Relaxed surfaces of Y7NaAg2Si6As4 (Cm)

Miller indices refer to the conventional cell with roughly a = 15.7 Å, b = 8.2 Å, c = 8.9 Å, beta = 130.4°. A slab's termination, or an adsorbate's site, needn't be the most stable one. Unless it was free, the lattice is the bulk crystal's, which may come from another functional.

A (42-1) slab (8 Ag, 16 As, 4 Na, 24 Si and 28 Y atoms), relaxed in r2SCAN with the first 40 atoms held:
80
Lattice="8.206 0 0 -4.0428 19.21 0 0 0 24.5692" pbc="T T F"
Ag 4.198 7.299 10.45
Si -1.982 16.797 10.477
Si 2.207 16.838 10.479
Si 0.106 7.264 10.568
Y 2.14 4.891 10.802
Na 6.232 4.912 10.826
Y 0.141 14.52 10.832
Y 4.194 14.567 10.799
Y 6.216 0.943 10.944
As 0.115 2.872 10.888
As 4.147 2.885 10.877
Y 4.184 10.537 10.93
As -1.946 12.542 10.865
As 2.162 12.529 10.926
Y 2.139 0.878 10.961
Y 0.115 10.499 10.95
Si 2.108 8.275 11.228
Si 4.219 17.788 11.188
Si 6.303 8.249 11.271
Ag 0.113 17.74 11.319
Si -1.905 9.44 13.28
Si 2.111 9.398 13.278
Ag -3.957 19.11 13.251
Si 0.157 19.075 13.369
Y 4.234 7.121 13.632
Y 0.081 7.168 13.6
Na -1.923 16.723 13.626
Y 2.191 16.702 13.602
Y 0.071 3.138 13.73
As 2.148 5.143 13.666
As 6.255 5.13 13.726
Y -1.94 12.755 13.745
As 0.165 14.684 13.688
As 4.197 14.697 13.677
Y 4.208 3.1 13.75
Y 2.19 12.689 13.761
Si 6.202 0.876 14.028
Si 0.107 10.389 13.988
Si 2.19 0.85 14.071
Ag 4.207 10.341 14.119
Si 2.169 4.95 7.701
Si 6.162 5.018 7.654
Si 4.239 14.666 7.65
Ag 0.115 14.79 7.833
As -0.005 10.265 7.94
As 2.126 0.736 7.971
As 6.219 0.761 7.998
Na 2.177 12.274 7.967
Y 0.083 2.77 8.056
Y 4.167 2.822 8.069
As 4.23 10.172 8.059
Y -2.075 12.236 8.081
Si 4.162 5.93 8.316
Y 6.262 8.244 8.324
Y 2.09 8.348 8.295
Y 0.136 18.009 8.3
Y 4.226 17.957 8.298
Si -2.05 15.681 8.386
Si 2.295 15.699 8.384
Ag 0.067 5.897 8.529
Ag 0.143 11.772 16.033
Si 2.225 2.005 16.15
Si 4.224 11.836 16.129
Si 6.145 1.946 16.19
Y -1.877 9.281 16.24
Y -3.914 18.868 16.298
Y 0.116 18.907 16.267
Y 6.197 5.286 16.493
Y 2.21 5.4 16.462
As 4.278 7.326 16.502
Y 0.12 14.908 16.527
Y 4.279 14.91 16.504
As 2.203 16.941 16.5
As 0.054 7.229 16.614
Na 2.149 9.369 16.563
Ag 0.088 2.966 16.731
Si 4.184 3.042 16.832
Si -1.978 12.721 16.848
Si 2.253 12.794 16.841
As -1.902 16.963 16.796

A (20-3) slab (8 Ag, 16 As, 4 Na, 24 Si and 28 Y atoms), relaxed in r2SCAN with the first 40 atoms held:
80
Lattice="8.247 0 0 -4.1235 19.1643 0 0 0 24.5195" pbc="T T F"
Ag 4.124 4.533 10.443
Si -2 14.233 10.485
Si 2 14.233 10.485
Si 0 4.644 10.569
Y 2.051 6.934 10.827
Y 6.196 6.934 10.827
As 0 8.92 10.805
Y 0 16.503 10.775
Y 4.124 16.49 10.76
Na 4.124 1.327 10.924
As 4.124 8.943 10.88
Y -2.04 10.924 10.904
Y 2.04 10.924 10.904
As -2.098 18.478 10.863
As 2.098 18.478 10.863
Y 0 1.359 10.975
Si 1.995 3.628 11.241
Si 6.252 3.628 11.241
Si 0 13.273 11.212
Ag 4.124 13.305 11.283
Ag 0 11.928 13.236
Si 2 2.464 13.278
Si 6.247 2.464 13.278
Si 4.124 12.04 13.362
Y 0 4.734 13.568
Y 4.124 4.721 13.553
Y -2.072 14.329 13.62
Y 2.072 14.329 13.62
As 4.124 16.316 13.598
As 2.098 6.709 13.656
As 6.149 6.709 13.656
Na 0 8.722 13.718
As 0 16.339 13.673
Y -2.084 18.319 13.697
Y 2.084 18.319 13.697
Y 4.124 8.754 13.768
Si 0 1.504 14.006
Si -2.129 11.023 14.034
Si 2.129 11.023 14.034
Ag 4.124 1.536 14.076
Si 2.134 6.81 7.679
Si 6.113 6.81 7.679
Si 0 16.494 7.747
As 4.124 1.615 7.819
Ag 4.124 16.3 7.788
As 0 1.512 7.968
Y 0 9.042 7.975
Y 4.124 9.061 8.04
As -2.01 11.012 8.009
As 2.01 11.012 8.009
Na 4.124 13.025 7.954
Y -1.966 18.739 8.122
Y 1.966 18.739 8.122
Y 2.066 3.523 8.299
Y 6.181 3.523 8.299
Si 4.124 5.87 8.338
Y 0 13.031 8.282
Si -1.928 15.416 8.405
Si 1.928 15.416 8.405
Ag 0 5.892 8.466
Ag 0 0.106 16.055
Si 4.124 0.251 16.196
Y 2.034 2.534 16.204
Y 6.213 2.534 16.204
Si 2.17 9.873 16.151
Si 6.077 9.873 16.151
Y 0 12.161 16.274
Y 4.124 12.197 16.256
Y 2.135 6.547 16.401
Y 6.112 6.547 16.401
As 4.124 4.486 16.513
As -1.985 14.106 16.51
As 1.985 14.106 16.51
Y 0 16.204 16.512
As 0 4.586 16.588
Ag 0 8.888 16.666
Na 4.124 16.154 16.712
Si 4.124 8.839 16.829
Si -1.965 18.515 16.894
Si 1.965 18.515 16.894

A (110) slab (4 Ag, 8 As, 2 Na, 12 Si and 14 Y atoms), relaxed in r2SCAN with the first 15 atoms held:
40
Lattice="8.206 0 0 4.1125 7.9109 0 0 0 28.4065" pbc="T T F"
Si 4.169 3.007 12.053
Ag 8.268 2.916 12.158
Y 6.252 5.239 12.654
Y 10.328 5.305 12.662
As 4.227 7.129 13.292
As 8.259 7.146 13.286
Y 2.14 1.137 13.927
Na 6.232 1.148 13.956
Si 8.312 3.439 14.548
Ag 4.198 3.513 14.45
Si 10.314 4.151 15.523
Si 6.303 4.111 15.554
Y 4.184 6.372 16.045
Y 8.321 6.33 16.05
As 2.148 0.359 16.694
Si 4.143 1.63 7.476
Ag 8.255 1.598 7.839
Si 2.264 1.98 8.734
Si 6.032 2.01 8.685
Y 4.153 4.182 9.436
Y 8.262 4.161 9.424
As 6.237 6.082 9.824
As 10.304 6.092 9.846
Y 0.074 0.033 10.532
Y 4.159 0.129 10.467
Si 6.181 2.348 11.004
Si 2.152 2.335 11.051
As 6.252 0.349 16.724
Y 8.301 2.323 17.347
Y 4.231 2.27 17.356
Si 6.281 4.554 17.845
Si 10.32 4.54 17.872
Si 8.275 5.16 18.965
Ag 4.214 5.114 19.08
Y 10.334 7.387 19.365
Y 6.324 7.461 19.391
As 8.285 1.252 20.147
As 4.282 1.365 20.147
Y 6.352 3.194 20.387
Na 2.141 3.241 20.621

A (31-1) slab (6 Ag, 12 As, 3 Na, 18 Si and 21 Y atoms), relaxed in r2SCAN with the first 23 atoms held:
60
Lattice="8.206 0 0 0.0507 12.1388 0 0 0 28.2767" pbc="T T F"
Si 6.303 10.375 11.763
Y 2.14 6.999 12.082
Na 6.232 7.025 12.1
As 0.115 5.055 12.631
As 4.147 5.065 12.617
Y 6.216 3.191 13.131
Y 2.139 3.131 13.162
Si 6.301 11.997 13.443
Si 2.111 11.956 13.451
Si 0.056 0.946 13.913
Ag 4.156 0.929 14.052
Y 4.234 9.822 14.321
Y 0.081 9.86 14.279
As 2.148 7.905 14.81
As 6.255 7.906 14.872
Y 0.071 5.969 15.335
Y 4.208 5.937 15.364
Ag 0.085 2.708 15.616
Si 4.2 2.701 15.739
Si 6.202 3.837 16.147
Si 2.19 3.822 16.195
Y 6.234 0.446 16.513
Na 2.12 0.472 16.532
Na 2.087 1.123 7.727
Y 6.21 0.971 7.862
As 0.062 11.366 8.034
As 4.23 11.383 8.13
Si 6.165 6.34 8.921
Y 2.145 9.611 8.903
Si 2.18 6.329 9.007
Y 6.258 9.547 8.955
Si 4.177 7.401 9.448
Ag 0.063 7.399 9.678
Y 0.103 4.332 9.917
Y 4.153 4.372 9.929
As 6.223 2.333 10.27
As 2.116 2.356 10.317
Y 0.091 0.323 10.94
Y 4.119 0.363 10.915
Ag 4.2 9.198 11.239
Si 0.115 9.24 11.319
Si 2.119 10.397 11.716
As 0.086 10.663 16.989
As 4.251 10.658 17.036
Y 6.27 8.709 17.638
Y 2.15 8.768 17.602
Si 2.201 5.443 17.885
Si 6.214 5.382 17.928
Si 4.213 6.392 18.524
Ag 0.106 6.538 18.534
Y 0.129 3.243 18.622
Y 4.16 3.249 18.591
As 6.241 1.406 19.249
As 2.137 1.508 19.54
Y 0.154 11.634 19.691
Y 4.195 11.558 19.737
Ag 4.22 8.393 20.012
Si 0.107 8.608 19.979
Si 2.096 9.639 20.455
Si 6.352 9.641 20.51
